Relaxed point defects in Sr2Ru2O7 (Fd-3m)

Each is one defect in a periodic cell, named by the atoms that it adds and removes. Nearby atoms may have rearranged, and its site needn't be the most stable one. Unless it was free, the lattice is the bulk crystal's, which may come from another functional.

One O vacancy (O55Ru16Sr16), relaxed in r2SCAN:
87
Lattice="0 -10.4546 -0.0016 10.4091 5.2265 -5.2265 20.8182 20.9092 0.0033" pbc="T T T"
Sr 18.215 2.617 -5.226
Ru 18.211 7.839 -5.225
Ru 26.022 15.682 -5.224
Sr 26.017 20.903 -5.223
O 9.122 -1.321 -4.552
O 14.293 3.932 -4.552
O 19.514 9.149 -4.567
O 24.719 14.372 -4.567
O 8.587 -3.921 -3.921
O 11.707 -0.749 -3.921
O 9.722 1.306 -3.92
O 13.694 1.306 -3.92
O 11.707 3.361 -3.92
O 16.904 4.575 -3.913
O 14.829 6.534 -3.919
O 18.914 6.534 -3.919
O 16.904 8.492 -3.926
O 22.117 9.815 -3.919
O 16.91 11.761 -3.919
O 20.131 11.761 -3.919
O 24.103 11.761 -3.919
O 22.117 13.706 -3.918
O 27.33 15.03 -3.924
O 22.116 16.988 -3.918
O 25.319 16.988 -3.918
O 27.33 18.947 -3.911
O 27.319 22.215 -3.917
O 9.122 3.933 -3.288
O 14.293 9.135 -3.287
O 19.514 14.373 -3.27
O 24.719 19.604 -3.269
Sr 7.806 0.001 -2.609
Ru 10.407 2.614 -2.611
Ru 7.811 5.226 -2.612
Sr 13.006 5.222 -2.608
Ru 18.211 5.228 -2.614
Sr 10.408 7.847 -2.606
Ru 15.604 7.841 -2.612
Sr 20.812 7.842 -2.611
Sr 18.215 10.45 -2.613
Ru 13.008 10.454 -2.61
Sr 15.608 13.067 -2.606
Ru 20.816 13.07 -2.611
Sr 26.017 13.074 -2.613
Sr 23.421 15.68 -2.61
Ru 26.022 18.294 -2.612
Ru 23.417 20.907 -2.61
O 6.512 -3.915 -1.963
O 11.708 1.306 -1.975
O 16.904 6.527 -1.961
O 22.116 11.761 -1.864
O 9.177 -1.379 -1.379
O 14.237 3.993 -1.379
O 3.901 -3.272 -1.305
O 5.902 -1.298 -1.298
O 3.884 0.675 -1.294
O 9.105 1.955 -1.309
O 7.104 3.929 -1.315
O 11.114 3.936 -1.322
O 9.122 5.902 -1.319
O 14.293 7.166 -1.318
O 12.301 9.132 -1.321
O 16.311 9.139 -1.314
O 14.31 11.113 -1.307
O 19.531 12.393 -1.292
O 17.513 14.366 -1.296
O 21.523 14.359 -1.289
O 19.514 16.34 -1.302
O 22.71 19.618 -1.288
O 3.827 -6.607 -1.235
O 19.586 9.22 -1.233
O 6.495 1.313 -0.651
O 11.707 6.534 -0.747
O 1.299 -3.921 -0.639
O 16.921 11.755 -0.65
Sr 2.597 -7.836 -0.006
Sr 5.199 -5.226 -0.007
Ru 2.599 -2.613 -0.002
Ru 5.195 -0.001 -0.001
Sr 10.403 -0.002 -0.002
Sr 13.012 2.615 -0.001
Ru 10.407 5.225 0
Ru 13.008 7.843 0.001
Sr 18.215 7.84 -0.003
Ru 18.22 13.069 0.002
Ru 20.816 15.681 0
Sr 20.817 20.903 -0.003
